Relaxed point defects in ScSnS2Br (Pnma)

Each is one defect in a periodic cell, named by the atoms that it adds and removes. Nearby atoms may have rearranged, and its site needn't be the most stable one. Unless it was free, the lattice is the bulk crystal's, which may come from another functional.

One Br vacancy (Br11S24Sc12Sn12, charge +1), relaxed in r2SCAN+rVV10:
59
Lattice="8.9779 -3.8461 0 0 11.5383 0 0 3.8461 14.19" pbc="T T T"
S 6.02 0.972 0.021
S 3.064 2.81 0.006
S 5.936 4.747 0.148
S 5.916 8.72 0.159
Sc 1.244 0.97 0.515
Sc 1.297 4.788 0.741
Sc 1.294 8.671 0.741
S 8.859 -1.011 1.459
S 8.857 2.88 1.486
S 8.897 6.787 1.516
Sn 4.96 -0.955 1.786
Sn 4.995 2.884 1.807
Sn 4.705 6.738 1.994
Br 2.766 4.759 2.99
Br 2.778 8.706 2.983
Br 7.267 0.948 4.125
Br 7.194 4.821 4.075
Br 7.158 8.663 4.081
Sn 0.327 6.736 5.237
Sn 0.312 2.871 5.26
Sn 0.302 10.584 5.268
S 4.308 2.859 5.569
S 4.321 6.732 5.577
S 4.305 10.603 5.574
Sc 5.734 4.795 6.343
Sc 5.73 8.672 6.347
Sc 5.747 0.962 6.364
S 1.437 4.805 6.991
S 1.44 8.669 7.007
S 1.437 12.491 7.039
S 7.509 -0.968 7.167
S 7.514 2.893 7.16
S 7.496 6.734 7.167
Sc 3.21 2.874 7.811
Sc 3.211 6.735 7.807
Sc 3.21 10.584 7.819
S 4.639 0.966 8.596
S 4.627 4.807 8.575
S 4.629 8.658 8.583
Sn 8.646 0.966 8.929
Sn 8.639 4.812 8.934
Sn 8.643 8.655 8.959
Br 1.754 2.895 10.072
Br 1.746 6.719 10.065
Br 1.762 10.583 10.093
Br 6.223 2.877 11.19
Br 6.257 6.754 11.197
Br 6.109 10.571 11.333
Sn 4.226 4.825 12.277
Sn 4.119 8.637 12.366
Sn 4.117 12.524 12.368
S 0.057 4.767 12.617
S 0.214 8.644 12.682
S 0.148 12.555 12.714
Sc 7.705 2.924 13.422
Sc 7.767 6.723 13.427
Sc 7.656 10.542 13.549
S 3.044 10.575 14.125
S 3.05 2.961 14.158

One Br vacancy (Br11S24Sc12Sn12, charge -1), loosely relaxed in r2SCAN+rVV10:
59
Lattice="8.9779 -3.8461 0 0 11.5383 0 0 3.8461 14.19" pbc="T T T"
S 6.023 4.917 0.044
S 5.965 0.963 0.144
S 6.017 8.556 0.055
Sc 1.362 0.963 0.578
Sc 1.297 8.662 0.736
Sc 1.293 4.808 0.75
S 8.943 -1.036 1.536
S 8.859 2.892 1.539
S 8.918 6.794 1.47
Sn 4.895 6.722 1.809
Sn 4.501 -0.563 2.077
Sn 4.515 2.501 2.082
Br 2.609 4.763 3.073
Br 2.612 8.697 3.057
Br 7.227 0.937 4.092
Br 7.243 4.822 4.077
Br 7.193 8.662 4.089
Sn 0.31 2.874 5.222
Sn 0.329 6.731 5.174
Sn 0.262 10.587 5.151
S 4.316 2.861 5.563
S 4.338 6.726 5.574
S 4.324 10.602 5.566
Sc 5.752 4.797 6.338
Sc 5.746 8.661 6.346
Sc 5.764 0.967 6.362
S 1.443 4.805 6.972
S 1.442 8.659 6.953
S 1.441 12.506 7
S 7.512 2.888 7.135
S 7.507 6.726 7.14
S 7.515 -0.96 7.173
Sc 3.187 2.878 7.79
Sc 3.203 6.728 7.784
Sc 3.185 10.591 7.785
S 4.617 0.97 8.569
S 4.626 4.8 8.559
S 4.609 8.665 8.555
Sn 8.658 0.975 8.947
Sn 8.657 4.807 8.898
Sn 8.657 8.647 8.96
Br 1.721 2.889 10.059
Br 1.762 6.751 10.054
Br 1.731 10.556 10.053
Br 6.434 10.589 11.048
Br 6.268 2.883 11.244
Br 6.265 6.737 11.228
Sn 4.225 4.817 12.382
Sn 4.247 8.683 12.395
Sn 4.256 12.476 12.392
S 0.175 4.87 12.65
S 0.188 12.459 12.706
S 0.114 8.652 12.752
Sc 7.73 10.572 13.408
Sc 7.677 2.877 13.574
Sc 7.683 6.749 13.55
S 3.069 2.878 14.085
S 3.08 6.751 14.093
S 3.037 10.574 14.158

One S vacancy (Br12S23Sc12Sn12, charge +2), relaxed in r2SCAN+rVV10:
59
Lattice="8.9779 -3.8461 0 0 11.5383 0 0 3.8461 14.19" pbc="T T T"
S 5.937 4.822 0.015
S 5.929 8.628 0.046
S 5.92 0.975 0.057
Sc 1.27 0.978 0.709
Sc 1.266 8.638 0.684
Sc 1.244 4.807 0.759
S 8.807 -0.983 1.49
S 8.814 2.908 1.497
S 8.856 6.722 1.468
Sn 4.833 -0.968 1.84
Sn 4.82 2.899 1.838
Sn 4.792 6.71 1.847
Br 2.815 0.962 2.924
Br 2.747 8.67 2.937
Br 2.706 4.781 3.013
Br 7.175 8.647 4.034
Br 7.377 4.883 4.089
Br 7.328 0.868 4.152
Sn 0.195 10.545 5.14
Sn 0.122 2.892 5.205
Sn 0.493 6.718 5.271
S 4.39 2.907 5.627
S 4.411 6.722 5.591
S 4.348 10.557 5.655
Sc 5.847 8.634 6.344
Sc 5.753 0.958 6.439
Sc 5.887 4.828 6.366
S 1.518 4.802 6.976
S 1.534 8.652 6.992
S 7.589 2.879 7.113
S 7.605 6.772 7.191
S 7.539 -0.993 7.268
Sc 3.262 6.71 7.794
Sc 3.328 3.074 7.852
Sc 3.341 10.389 7.905
S 4.48 0.97 8.571
S 4.761 4.863 8.614
S 4.782 8.576 8.654
Sn 8.732 4.791 8.946
Sn 8.738 0.976 8.956
Sn 7.886 8.657 9.705
Br 1.603 2.751 9.864
Br 1.607 10.694 9.892
Br 1.85 6.734 10.074
Br 6.359 10.668 11.09
Br 6.184 2.871 11.208
Br 6.325 6.661 11.158
Sn 4.117 12.536 12.338
Sn 4.091 4.771 12.359
Sn 4.022 8.662 12.414
S 0.105 12.502 12.607
S 0.169 4.816 12.667
S 0.167 8.656 12.693
Sc 7.705 2.884 13.432
Sc 7.695 6.702 13.481
Sc 7.698 10.607 13.464
S 3.045 2.867 14.057
S 3.03 6.761 14.104
S 3.003 10.559 14.106

One S vacancy (Br12S23Sc12Sn12, charge -2), loosely relaxed in r2SCAN+rVV10:
59
Lattice="8.9779 -3.8461 0 0 11.5383 0 0 3.8461 14.19" pbc="T T T"
S 3.004 -0.959 0.009
S 5.902 4.815 0.146
S 5.938 8.672 0.137
S 5.917 0.946 0.171
Sc 1.281 4.791 0.733
Sc 1.256 0.959 0.769
Sc 1.286 8.682 0.755
S 8.835 -0.947 1.555
S 8.86 2.885 1.595
S 8.823 6.716 1.59
Sn 4.828 6.715 1.866
Sn 4.855 -0.976 1.967
Sn 4.711 2.85 1.953
Br 2.699 0.95 3.047
Br 2.724 4.854 3
Br 2.76 8.648 3.03
Br 6.678 4.733 3.808
Br 6.668 1.053 3.908
Br 7.092 8.746 4.09
Sn 8.853 3.002 4.68
Sn 0.279 3.095 5.227
Sn 0.575 9.85 5.17
S 4.112 2.905 5.716
S 4.372 6.814 5.693
S 4.299 10.565 5.778
Sc 5.688 4.795 6.311
Sc 5.661 1.013 6.451
Sc 5.878 8.7 6.466
Sn 1.299 12.209 6.584
S 7.498 3.048 6.964
S 7.48 -0.747 7.149
S 1.542 4.858 7.112
S 7.755 6.786 7.081
S 1.605 8.63 7.296
Sc 3.266 6.737 7.94
Sc 3.175 3.054 8.002
Sc 3.305 10.472 8.114
S 4.785 4.821 8.638
S 4.589 1.055 8.683
S 4.818 8.58 8.712
Sn 8.505 4.913 8.814
Sn 8.726 0.85 8.927
Br 1.429 2.659 9.978
Br 1.998 6.674 10.3
Br 1.983 10.567 10.375
Br 6.274 2.886 11.271
Br 6.21 6.708 11.323
Br 6.201 10.605 11.292
Sn 4.122 8.676 12.28
Sn 4.137 4.809 12.4
Sn 4.156 12.521 12.356
S 0.106 4.781 12.759
S 0.086 8.685 12.761
S 0.09 12.489 12.785
Sc 7.686 2.881 13.529
Sc 7.647 6.738 13.584
Sc 7.664 10.559 13.567
S 2.964 6.709 14.087
S 3.016 10.597 14.107

One S vacancy (Br12S23Sc12Sn12, charge +1, atomic moments summing to 0.5 μB), loosely relaxed in r2SCAN+rVV10:
59
Lattice="8.9779 -3.8461 0 0 11.5383 0 0 3.8461 14.19" pbc="T T T"
S 5.944 0.955 0.078
S 5.951 4.818 0.077
S 5.95 8.639 0.063
Sc 1.274 0.972 0.712
Sc 1.271 8.65 0.747
Sc 1.265 4.794 0.758
S 8.82 -0.978 1.483
S 8.83 2.874 1.53
S 8.854 6.739 1.5
Sn 4.865 -0.976 1.84
Sn 4.853 2.882 1.882
Sn 4.805 6.721 1.883
Br 2.792 0.964 2.94
Br 2.741 4.786 3.008
Br 2.746 8.663 2.987
Br 7.235 4.826 4.036
Br 7.253 8.659 3.982
Br 7.232 0.9 4.132
Sn 0.172 6.713 5.09
Sn 0.504 10.782 5.345
Sn 0.375 2.653 5.351
S 4.387 6.723 5.529
S 4.334 2.904 5.638
S 4.312 10.576 5.649
Sc 5.822 8.641 6.167
Sc 5.87 4.804 6.316
Sc 5.746 0.989 6.402
S 1.516 4.775 6.972
S 1.569 8.701 6.996
S 7.539 2.897 7.138
S 7.578 6.784 7.139
S 7.521 -1.019 7.228
Sc 3.221 6.68 7.703
Sc 3.308 3.076 7.895
Sc 3.342 10.43 7.931
S 4.523 0.976 8.572
S 4.75 4.899 8.582
S 4.827 8.559 8.581
Sn 8.793 0.92 8.972
Sn 8.803 4.865 8.957
Sn 7.47 8.632 9.254
Br 1.625 2.754 9.907
Br 1.665 10.701 9.937
Br 1.848 6.747 10.033
Br 6.206 2.876 11.204
Br 6.248 6.654 11.238
Br 6.291 10.662 11.171
Sn 4.117 4.769 12.377
Sn 4.115 12.532 12.373
Sn 4.062 8.66 12.451
S 0.179 4.806 12.665
S 0.18 8.666 12.696
S 0.152 12.492 12.705
Sc 7.72 2.88 13.43
Sc 7.724 6.726 13.498
Sc 7.729 10.578 13.481
S 3.047 2.871 14.113
S 3.054 6.744 14.124
S 3.024 10.567 14.134

One S vacancy (Br12S23Sc12Sn12, charge -1, atomic moments summing to 0.6 μB), relaxed in r2SCAN+rVV10:
59
Lattice="8.9779 -3.8461 0 0 11.5383 0 0 3.8461 14.19" pbc="T T T"
S 3.012 -0.942 0.023
S 5.918 0.945 0.152
S 5.885 4.797 0.181
S 5.917 8.682 0.161
Sc 1.27 4.799 0.748
Sc 1.229 0.958 0.776
Sc 1.276 8.68 0.772
S 8.811 -0.943 1.551
S 8.846 2.885 1.597
S 8.81 6.717 1.596
Sn 4.887 -0.992 1.944
Sn 4.734 2.856 1.958
Sn 4.776 6.739 1.957
Br 2.722 4.824 3.032
Br 2.645 0.959 3.131
Br 2.749 8.67 3.053
Br 6.625 4.68 3.818
Br 6.767 0.991 3.945
Br 7.086 8.695 4.084
Sn 8.82 3.078 4.705
Sn 0.411 9.91 5.198
Sn 0.254 3.256 5.251
S 4.203 2.868 5.712
S 4.344 6.777 5.676
S 4.273 10.615 5.773
Sn 1.742 12.297 6.103
Sc 5.754 4.819 6.394
Sc 5.88 8.632 6.431
Sc 5.757 1.022 6.492
S 7.518 2.976 6.998
S 1.525 4.816 7.081
S 7.625 6.65 7.056
S 7.529 -0.87 7.152
S 1.619 8.695 7.231
Sc 3.231 6.733 7.897
Sc 3.217 3.022 7.982
Sc 3.369 10.423 8.124
S 4.596 1.018 8.704
S 4.72 4.837 8.672
S 4.823 8.555 8.704
Sn 8.662 5.005 8.946
Sn 8.741 0.822 8.97
Br 1.518 2.696 9.994
Br 1.696 10.68 10.137
Br 1.87 6.698 10.208
Br 6.232 2.883 11.267
Br 6.205 6.728 11.313
Br 6.186 10.594 11.316
Sn 4.124 4.808 12.397
Sn 4.143 8.652 12.38
Sn 4.15 12.526 12.386
S 0.092 4.783 12.766
S 0.102 8.691 12.754
S 0.087 12.502 12.796
Sc 7.679 2.9 13.511
Sc 7.649 6.738 13.575
Sc 7.656 10.558 13.577
S 2.969 6.699 14.134
S 3.012 10.595 14.147

One Sc vacancy (Br12S24Sc11Sn12, charge -3), relaxed in r2SCAN+rVV10:
59
Lattice="8.9779 -3.8461 0 0 11.5383 0 0 3.8461 14.19" pbc="T T T"
S 3.058 6.743 0.033
S 5.834 0.949 0.087
Sc 1.189 4.77 0.794
Sc 1.214 8.668 0.846
S 8.757 -0.878 1.518
S 8.745 2.868 1.51
S 8.777 6.668 1.494
Sn 5.086 6.725 1.749
Sn 4.771 -0.933 1.883
Sn 4.748 2.856 1.879
Br 2.876 0.958 2.705
Br 2.727 4.794 2.996
Br 2.681 8.669 3.07
Br 7.171 4.824 4.04
Br 7.193 8.636 4.049
Br 7.166 0.956 4.138
Sn 0.221 10.568 5.079
Sn 0.324 2.941 5.27
Sn 0.35 6.664 5.294
S 4.373 6.736 5.54
S 4.37 2.832 5.55
S 4.359 10.621 5.581
Sc 5.767 4.778 6.314
Sc 5.759 8.688 6.336
Sc 5.821 0.966 6.471
S 1.477 4.819 6.913
S 1.456 8.648 6.937
S 1.452 12.497 6.927
S 7.489 2.941 7.141
S 7.515 6.706 7.107
S 7.502 -1.014 7.157
Sc 3.156 2.925 7.708
Sc 3.197 6.688 7.715
Sc 3.199 10.587 7.78
S 4.617 4.793 8.535
S 4.615 8.649 8.534
S 4.56 0.994 8.6
Sn 8.619 4.757 8.825
Sn 8.615 8.705 8.845
Br 1.722 2.863 10.033
Br 1.738 10.568 10.007
Br 1.887 6.816 10.071
Sn 8.499 1.048 10.2
Br 6.646 10.529 10.982
Br 6.31 2.913 11.196
Br 6.161 6.734 11.248
Sn 4.107 8.705 12.408
Sn 3.806 4.804 12.547
Sn 4.054 12.404 12.46
S 0.263 4.894 12.601
S 0.134 8.674 12.704
S 0.257 12.441 12.71
Sc 7.71 6.753 13.45
Sc 7.892 10.599 13.467
Sc 7.738 2.889 13.565
S 3.08 6.913 14.022
S 3.082 2.676 14.07
S 6.025 8.76 14.173
S 6.053 12.396 14.158

One Sc vacancy (Br12S24Sc11Sn12, charge -2, atomic moments summing to 0.7 μB), relaxed in r2SCAN+rVV10:
59
Lattice="8.9779 -3.8461 0 0 11.5383 0 0 3.8461 14.19" pbc="T T T"
S 6.043 4.915 0.043
S 5.839 0.947 0.107
Sc 1.186 4.779 0.794
Sc 1.23 8.66 0.812
S 8.76 -0.882 1.524
S 8.755 2.878 1.502
S 8.799 6.679 1.489
Sn 5 6.745 1.79
Sn 4.767 -0.936 1.901
Sn 4.753 2.84 1.891
Br 2.856 0.955 2.674
Br 2.755 4.791 2.979
Br 2.691 8.663 3.039
Br 7.161 4.839 4.021
Br 7.185 8.63 4.042
Br 7.165 0.956 4.133
Sn 0.227 10.576 5.091
Sn 0.319 2.94 5.275
Sn 0.362 6.66 5.295
S 4.366 2.834 5.539
S 4.363 6.741 5.533
S 4.348 10.624 5.576
Sc 5.762 4.782 6.3
Sc 5.752 8.693 6.328
Sc 5.814 0.966 6.463
S 1.464 4.82 6.92
S 1.46 8.65 6.932
S 1.453 12.493 6.929
S 7.488 2.947 7.131
S 7.512 6.706 7.11
S 7.496 -1.016 7.159
Sc 3.159 2.929 7.703
Sc 3.199 6.689 7.714
Sc 3.202 10.587 7.787
S 4.622 4.795 8.525
S 4.616 8.645 8.532
S 4.56 1 8.598
Sn 8.623 4.758 8.8
Sn 8.613 8.703 8.824
Br 1.727 2.869 10.044
Br 1.745 10.558 10.026
Br 1.883 6.812 10.092
Sn 8.543 1.04 10.197
Br 6.621 10.531 10.992
Br 6.288 2.917 11.208
Br 6.128 6.736 11.26
Sn 4.108 12.424 12.43
Sn 4.16 8.692 12.459
Sn 3.812 4.8 12.573
S 0.26 4.886 12.611
S 0.123 8.666 12.71
S 0.239 12.446 12.698
Sc 7.711 6.75 13.437
Sc 7.874 10.601 13.454
Sc 7.732 2.879 13.567
S 3.09 6.911 14.023
S 3.099 2.67 14.061
S 3.049 10.58 14.186
S 6.05 12.392 14.188

One Sn vacancy (Br12S24Sc12Sn11, charge -2), relaxed in r2SCAN+rVV10:
59
Lattice="8.9779 -3.8461 0 0 11.5383 0 0 3.8461 14.19" pbc="T T T"
S 5.926 0.962 0.079
S 5.927 4.804 0.085
S 5.927 8.655 0.083
Sc 1.273 0.968 0.701
Sc 1.279 4.812 0.693
Sc 1.283 8.649 0.692
S 8.838 -0.955 1.488
S 8.84 2.881 1.482
S 8.848 6.723 1.483
Sn 4.803 -0.967 1.847
Sn 4.8 2.879 1.855
Sn 4.797 6.727 1.862
Br 2.739 0.955 2.963
Br 2.751 4.8 2.955
Br 2.747 8.665 2.958
Br 7.134 4.845 4.016
Br 7.129 8.618 4.038
Br 7.218 0.954 4.137
Sn 0.35 2.932 5.338
Sn 0.374 6.673 5.341
Sn 0.219 10.578 5.293
S 4.4 2.831 5.599
S 4.373 6.738 5.581
S 4.365 10.609 5.629
Sc 5.802 4.787 6.342
Sc 5.791 8.672 6.383
Sc 5.849 0.961 6.494
S 1.5 4.801 6.889
S 1.474 8.649 7.025
S 1.467 12.493 7.019
S 7.521 -1.013 7.183
S 7.522 2.933 7.169
S 7.504 6.724 7.214
Sc 3.177 2.927 7.782
Sc 3.19 6.676 7.783
Sc 3.235 10.578 7.841
S 4.602 0.984 8.63
S 4.645 4.8 8.573
S 4.628 8.629 8.588
Sn 8.695 4.597 8.955
Sn 8.692 8.849 8.954
Br 1.792 2.915 10.086
Br 1.807 6.7 10.092
Br 1.819 10.568 10.12
Br 6.215 2.877 11.218
Br 6.223 6.729 11.209
Br 6.227 10.59 11.205
Sn 4.152 4.81 12.287
Sn 4.162 8.663 12.267
Sn 4.16 12.506 12.265
S 0.122 4.809 12.696
S 0.115 8.651 12.687
S 0.116 12.501 12.688
Sc 7.686 2.874 13.479
Sc 7.68 6.728 13.476
Sc 7.686 10.581 13.478
S 3.029 2.886 14.075
S 3.027 6.733 14.081
S 3.021 10.573 14.072

One Sn vacancy (Br12S24Sc12Sn11, charge -1, atomic moments summing to 0.7 μB), relaxed in r2SCAN+rVV10:
59
Lattice="8.9779 -3.8461 0 0 11.5383 0 0 3.8461 14.19" pbc="T T T"
S 5.927 0.964 0.072
S 5.927 4.804 0.072
S 5.925 8.656 0.071
Sc 1.257 0.966 0.711
Sc 1.269 4.807 0.695
Sc 1.266 8.649 0.696
S 8.821 -0.953 1.487
S 8.826 2.877 1.477
S 8.828 6.72 1.487
Sn 4.79 -0.966 1.828
Sn 4.791 2.881 1.833
Sn 4.785 6.724 1.828
Br 2.722 0.962 2.981
Br 2.738 4.806 2.965
Br 2.728 8.653 2.97
Br 7.219 4.813 4.063
Br 7.213 8.645 4.072
Br 7.286 0.958 4.16
Sn 0.224 10.577 5.284
Sn 0.289 2.91 5.393
Sn 0.305 6.7 5.39
S 4.409 2.843 5.605
S 4.387 6.735 5.578
S 4.386 10.599 5.623
Sc 5.813 4.798 6.363
Sc 5.814 8.659 6.391
Sc 5.842 0.957 6.488
S 1.491 4.807 6.845
S 1.468 8.631 6.994
S 1.466 12.516 6.989
S 7.512 -0.998 7.233
S 7.517 2.924 7.221
S 7.52 6.726 7.221
Sc 3.207 2.897 7.8
Sc 3.22 6.707 7.798
Sc 3.23 10.569 7.819
S 4.602 0.965 8.63
S 4.641 4.801 8.579
S 4.637 8.641 8.591
Sn 8.694 4.619 8.985
Sn 8.703 8.837 8.987
Br 1.738 2.952 10.024
Br 1.749 6.663 10.023
Br 1.802 10.575 10.082
Br 6.219 2.876 11.205
Br 6.228 6.728 11.196
Br 6.222 10.59 11.203
Sn 4.156 4.806 12.297
Sn 4.167 8.658 12.276
Sn 4.163 12.511 12.274
S 0.134 4.809 12.689
S 0.129 8.649 12.672
S 0.13 12.503 12.67
Sc 7.694 2.872 13.461
Sc 7.691 6.727 13.455
Sc 7.698 10.581 13.463
S 3.019 2.888 14.083
S 3.02 6.728 14.085
S 3.017 10.575 14.068

One interstitial Br atom (Br13S24Sc12Sn12, charge +1), loosely relaxed in r2SCAN+rVV10:
61
Lattice="8.9779 -3.8461 0 0 11.5383 0 0 3.8461 14.19" pbc="T T T"
S 5.854 4.735 0.017
S 5.845 8.692 0.133
Sc 1.268 4.711 0.607
Sc 1.25 8.675 0.657
Sc 1.054 0.795 0.866
Br 3.247 2.45 1.129
S 8.738 2.843 1.424
S 8.769 -0.949 1.465
S 8.672 6.558 1.55
Sn 4.733 -0.926 1.734
Sn 4.581 6.601 1.936
Sn 6.267 2.847 2.227
Br 2.741 8.652 2.936
Br 2.46 5.022 3.071
Br 2.254 0.726 3.375
Br 7.155 4.857 4.12
Br 7.29 0.882 4.15
Br 7.348 8.629 4.184
Sn 0.457 2.836 5.242
Sn 0.407 10.573 5.299
Sn 0.492 6.745 5.39
S 4.38 2.878 5.597
S 4.401 10.55 5.627
S 4.38 6.729 5.653
Sc 5.791 0.956 6.412
Sc 5.79 4.794 6.446
Sc 5.828 8.644 6.418
S 1.469 12.47 7.019
S 1.507 4.851 7.054
S 1.525 8.619 7.121
S 7.59 -0.949 7.211
S 7.554 2.884 7.213
S 7.55 6.693 7.262
Sc 3.237 2.868 7.815
Sc 3.269 10.563 7.84
Sc 3.274 6.746 7.885
S 4.65 0.968 8.611
S 4.699 8.677 8.64
S 4.649 4.771 8.652
Sn 8.656 0.944 8.969
Sn 8.691 4.795 9.028
Sn 8.656 8.655 8.972
Br 1.773 2.882 10.075
Br 1.787 10.59 10.096
Br 1.84 6.712 10.163
Br 6.22 6.753 11.042
Br 6.321 2.794 11.092
Br 6.339 10.711 11.162
Sn 4.361 4.737 11.969
Sn 4.248 8.858 12.121
Sn 4.086 12.541 12.391
S 0.072 8.649 12.594
S 0.107 12.5 12.643
S 0.059 4.718 12.772
S 2.758 6.911 13.209
Sc 7.653 6.704 13.279
Sc 7.651 2.848 13.433
Sc 7.589 10.498 13.496
S 2.894 2.917 14.089
S 5.954 4.787 14.11
S 2.928 10.558 14.073

One interstitial Br atom (Br13S24Sc12Sn12, charge -1), relaxed in r2SCAN+rVV10:
61
Lattice="8.9779 -3.8461 0 0 11.5383 0 0 3.8461 14.19" pbc="T T T"
S 2.995 -0.717 0.09
Sc 1.23 4.872 0.686
Sc 1.22 8.655 0.666
Sc 1.108 0.944 0.794
S 8.773 -0.886 1.431
S 8.704 2.902 1.373
S 8.655 6.692 1.39
Sn 4.811 7.22 1.612
Sn 4.497 0.478 1.803
Sn 4.949 3.454 1.973
Br 5.569 -1.65 2.612
Br 2.645 4.78 3.014
Br 2.424 8.525 3.019
Br 2.059 0.857 3.356
Br 7.271 4.771 4.126
Br 7.317 0.954 4.168
Br 7.568 8.441 4.393
Sn 0.411 2.822 5.272
Sn 0.385 6.686 5.269
Sn 0.489 10.425 5.295
S 4.415 2.809 5.568
S 4.445 6.701 5.624
S 4.421 10.506 5.678
Sc 5.842 0.897 6.407
Sc 5.836 4.754 6.395
Sc 5.847 8.589 6.49
S 1.543 4.795 7.029
S 1.501 12.426 7.007
S 1.545 8.524 7.131
S 7.568 2.831 7.22
S 7.587 -0.985 7.259
S 7.595 6.609 7.302
Sc 3.245 2.848 7.765
Sc 3.245 10.488 7.839
Sc 3.286 6.66 7.85
S 4.641 0.926 8.61
S 4.678 4.71 8.586
S 4.673 8.603 8.643
Sn 8.763 0.924 8.982
Sn 8.684 4.732 9.005
Sn 8.714 8.569 8.989
Br 1.83 2.836 10.058
Br 1.9 6.662 10.14
Br 1.814 10.541 10.095
Br 6.436 10.516 10.899
Br 6.423 2.846 10.969
Br 6.321 6.716 11.008
Sn 4.555 12.438 11.663
Sn 3.933 4.806 12.382
Sn 4.001 8.642 12.393
S 0.214 8.638 12.611
S 0.2 12.509 12.579
S 0.249 4.823 12.657
Sc 7.703 6.742 13.258
Sc 7.725 10.59 13.284
Sc 7.717 2.87 13.382
S 5.971 12.421 13.828
S 6.031 4.786 13.914
S 2.948 10.626 14.022
S 5.97 8.703 14.054
S 3.097 6.781 14.184

One interstitial S atom (Br12S25Sc12Sn12, charge -2), relaxed in r2SCAN+rVV10:
61
Lattice="8.9779 -3.8461 0 0 11.5383 0 0 3.8461 14.19" pbc="T T T"
Sc 1.416 1.057 0.68
Sc 1.487 4.675 0.702
S 3.206 8.678 1.105
Sc 0.785 8.688 1.389
S 8.879 -0.961 1.453
Sn 4.883 -0.929 1.528
S 8.839 2.607 1.542
Sn 4.921 6.765 1.534
S 8.708 7.018 1.55
Sn 5.091 2.878 1.672
Br 2.759 0.842 2.963
Br 2.859 4.874 2.965
Br 1.885 8.651 3.798
Br 7.051 0.914 4.112
Br 7.056 8.704 4.138
Br 7.166 4.798 4.169
Sn 0.221 2.885 5.236
Sn 0.198 6.691 5.295
Sn 0.209 10.599 5.307
S 4.275 2.901 5.643
S 4.298 6.718 5.628
S 4.256 10.554 5.634
Sc 5.666 0.959 6.406
Sc 5.682 8.647 6.43
Sc 5.693 4.802 6.461
S 1.429 12.545 7.001
S 1.389 4.758 7.062
S 1.321 8.637 7.055
S 7.433 -0.947 7.178
S 7.38 2.847 7.28
S 7.409 6.742 7.31
Sc 3.109 6.734 7.803
Sc 3.122 10.57 7.817
Sc 3.143 2.866 7.863
S 4.543 0.929 8.632
S 4.538 4.832 8.64
S 4.519 8.649 8.635
Sn 8.575 0.942 8.985
Sn 8.618 8.681 8.967
Sn 8.566 4.774 9.07
Br 1.757 2.893 10.142
Br 1.708 6.685 10.06
Br 1.664 10.59 10.078
Br 6.989 6.794 10.908
Br 6.337 2.952 11.098
Br 6.403 10.495 11.135
Sn 4.482 5.05 12.074
Sn 4.514 8.424 12.135
S 0.269 4.841 12.624
S 0.393 8.537 12.633
Sn 3.457 12.526 12.668
S 0.541 12.587 13.017
Sc 7.798 2.882 13.386
Sc 8.075 6.673 13.351
Sc 7.836 10.667 13.4
S 3.269 3.483 13.678
S 3.319 10.002 13.722
S 6.212 4.978 14.032
S 6.067 12.524 14.039
S 6.279 8.476 14.088
S 3.162 6.711 14.165

One interstitial S atom (Br12S25Sc12Sn12, charge -1, atomic moments summing to 0.7 μB), relaxed in r2SCAN+rVV10:
61
Lattice="8.9779 -3.8461 0 0 11.5383 0 0 3.8461 14.19" pbc="T T T"
Sc 1.408 1.061 0.678
Sc 1.477 4.66 0.71
S 3.163 8.689 1.11
S 8.87 -0.969 1.465
Sn 4.895 -0.946 1.474
Sn 4.907 6.772 1.463
Sc 0.736 8.689 1.453
S 8.844 2.586 1.57
S 8.695 7.039 1.552
Sn 4.984 2.873 1.788
Br 2.814 0.839 2.938
Br 2.908 4.892 2.952
Br 1.931 8.669 3.797
Br 7.057 0.907 4.099
Br 7.183 4.804 4.148
Br 7.056 8.703 4.12
Sn 0.227 2.885 5.232
Sn 0.214 6.683 5.286
Sn 0.213 10.609 5.31
S 4.286 2.905 5.632
S 4.299 6.715 5.628
S 4.261 10.557 5.636
Sc 5.674 0.957 6.398
Sc 5.702 4.809 6.45
Sc 5.686 8.651 6.419
S 1.333 8.642 7.045
S 1.433 12.543 7.007
S 1.396 4.761 7.05
S 7.444 -0.952 7.168
S 7.403 2.847 7.259
S 7.424 6.747 7.294
Sc 3.123 6.738 7.81
Sc 3.138 10.574 7.826
Sc 3.156 2.869 7.855
S 4.56 0.939 8.63
S 4.555 4.835 8.642
S 4.538 8.649 8.642
Sn 8.615 8.689 8.945
Sn 8.575 0.948 8.959
Sn 8.587 4.771 9.043
Br 1.765 2.899 10.143
Br 1.704 6.687 10.065
Br 1.667 10.582 10.082
Br 7.011 6.794 10.936
Br 6.285 2.954 11.134
Br 6.343 10.489 11.169
Sn 4.557 5.041 12.079
Sn 4.578 8.4 12.163
S 0.26 4.845 12.627
S 0.38 8.538 12.648
Sn 3.342 12.52 12.553
S 0.545 12.578 13.045
Sc 7.796 2.889 13.394
Sc 8.061 6.665 13.388
Sc 7.84 10.662 13.399
S 3.263 3.452 13.634
S 3.298 10.019 13.676
S 6.03 12.521 14.017
S 6.194 4.973 14.094
S 3.154 6.704 14.181
S 6.268 8.494 14.164
